Relaxed structures: AlOCl on GaSe

In the stack, the two sheets are strained by up to about 3% to share a cell.

The stack (Al22Cl22Ga20O22Se20), relaxed in r2SCAN+rVV10:
106
Lattice="7.6881 0 0 -2.4178 16.0383 0 0 0 27.2597" pbc="T T F"
Se -0.074 2.149 7.01
Se 3.77 2.149 7.009
Se 1.747 5.359 7.01
Se 5.591 5.359 7.01
Se -0.273 8.565 7.007
Se 3.572 8.564 7.006
Se 1.549 11.773 7.01
Se 5.393 11.773 7.01
Se -0.474 14.981 7.007
Se 3.37 14.981 7.006
Ga 1.836 3.198 8.164
Ga 5.68 3.198 8.164
Ga -0.189 6.407 8.165
Ga 3.655 6.407 8.165
Ga 1.64 9.609 8.162
Ga 5.483 9.609 8.162
Ga -0.386 12.824 8.164
Ga 3.458 12.825 8.164
Ga -2.407 16.023 8.163
Ga 1.438 16.023 8.163
Ga 1.837 3.198 10.603
Ga 5.68 3.198 10.603
Ga -0.186 6.406 10.601
Ga 3.659 6.407 10.602
Ga 1.64 9.608 10.597
Ga 5.482 9.608 10.599
Ga -0.383 12.825 10.598
Ga 3.46 12.827 10.599
Ga -2.406 16.023 10.6
Ga 1.44 16.024 10.601
Se -0.269 8.568 11.748
Se 1.551 11.769 11.745
Se 5.392 11.777 11.743
Se -0.475 14.978 11.749
Se -0.078 2.149 11.756
Se 3.768 2.146 11.76
Se 1.751 5.358 11.756
Se 5.592 5.361 11.759
Se 3.573 8.566 11.757
Se 3.369 14.982 11.758
Cl 5.789 0.898 15.258
Cl 1.381 2.358 15.262
Cl 4.652 3.815 15.26
Cl 0.236 5.272 15.261
Cl 3.513 6.731 15.258
Cl -0.905 8.184 15.269
Cl 2.37 9.649 15.259
Cl 5.653 11.1 15.268
Cl 1.235 12.568 15.267
Cl 4.515 14.017 15.258
Cl 0.101 15.484 15.27
Al 1.947 0.9 16.935
Al 5.222 2.357 16.932
Al 0.808 3.815 16.932
Al 4.083 5.273 16.932
Al -0.331 6.73 16.934
Al 2.944 8.188 16.931
Al 6.219 9.646 16.936
Al 1.806 11.105 16.934
Al 5.081 12.563 16.934
Al 0.667 14.021 16.935
Al 3.942 15.479 16.932
O 0.309 0.17 17.373
O 3.585 1.628 17.375
O 6.859 3.086 17.373
O 2.446 4.544 17.374
O 5.72 6.002 17.375
O 1.307 7.46 17.373
O 4.581 8.918 17.374
O 0.168 10.376 17.374
O 3.443 11.834 17.373
O -0.97 13.292 17.375
O 2.305 14.75 17.375
O 5.791 0.899 18.152
O 1.377 2.357 18.153
O 4.653 3.814 18.153
O 0.238 5.273 18.153
O 3.514 6.731 18.153
O -0.9 8.189 18.156
O 2.375 9.647 18.152
O 5.65 11.105 18.156
O 1.237 12.562 18.155
O 4.511 14.021 18.152
O 0.098 15.479 18.156
Al 4.153 0.17 18.595
Al 7.428 1.628 18.595
Al 3.016 3.086 18.595
Al 6.29 4.544 18.595
Al 1.876 6.002 18.595
Al 5.151 7.459 18.596
Al 0.737 8.919 18.595
Al 4.013 10.375 18.595
Al -0.401 11.834 18.595
Al 2.874 13.292 18.595
Al -1.54 14.75 18.595
Cl 0.307 0.17 20.265
Cl 3.585 1.628 20.265
Cl 6.858 3.086 20.264
Cl 2.443 4.543 20.264
Cl 5.72 6.002 20.266
Cl 1.306 7.459 20.264
Cl 4.582 8.918 20.265
Cl 0.169 10.377 20.265
Cl 3.444 11.834 20.264
Cl -0.972 13.293 20.265
Cl 2.305 14.749 20.265
